Relaxed crystal structures

Ta3Zn3N (Fd-3m), relaxed in r2SCAN:
{"group": "Fd-3m", "origin": 2, "cell": {"a": 11.567}, "sites": [["Ta", "48f", 0.4428, 0.125, 0.125], ["Zn", "16c", 0, 0, 0], ["Zn", "32e", 0.2072, 0.2072, 0.2072], ["N", "16d", 0.5, 0.5, 0.5]]}

CoCu3Al6 (P3m1), relaxed in r2SCAN:
{"group": "P3m1", "cell": {"a": 4.079, "c": 9.839}, "sites": [["Co", "1a", 0, 0, 0], ["Cu", "1a", 0, 0, 0.4955], ["Cu", "1b", "1/3", "2/3", 0.1462], ["Cu", "1b", "1/3", "2/3", 0.6462], ["Al", "1a", 0, 0, 0.242], ["Al", "1a", 0, 0, 0.7578], ["Al", "1b", "1/3", "2/3", 0.393], ["Al", "1b", "1/3", "2/3", 0.899], ["Al", "1c", "2/3", "1/3", 0.0427], ["Al", "1c", "2/3", "1/3", 0.574]]}

CoCuAl3 (P3m1), relaxed in r2SCAN:
{"group": "P3m1", "cell": {"a": 4.043, "c": 4.897}, "sites": [["Co", "1a", 0, 0, 0], ["Cu", "1b", "1/3", "2/3", 0.2888], ["Al", "1a", 0, 0, 0.5006], ["Al", "1b", "1/3", "2/3", 0.7926], ["Al", "1c", "2/3", "1/3", 0.092]]}

CaLuHg6 (P-6m2), relaxed in r2SCAN:
{"group": "P-6m2", "cell": {"a": 6.597, "c": 4.971}, "sites": [["Ca", "1a", 0, 0, 0], ["Lu", "1d", "1/3", "2/3", 0.5], ["Hg", "3j", 0.4985, 0.5015, 0], ["Hg", "3k", 0.8287, 0.1713, 0.5]]}

Ca2PdZn2 (Immm), relaxed in r2SCAN:
{"group": "Immm", "cell": {"a": 4.634, "b": 5.032, "c": 9.348}, "sites": [["Ca", "4i", 0, 0, 0.3113], ["Pd", "2b", 0, 0.5, 0.5], ["Zn", "4g", 0, 0.2494, 0]]}
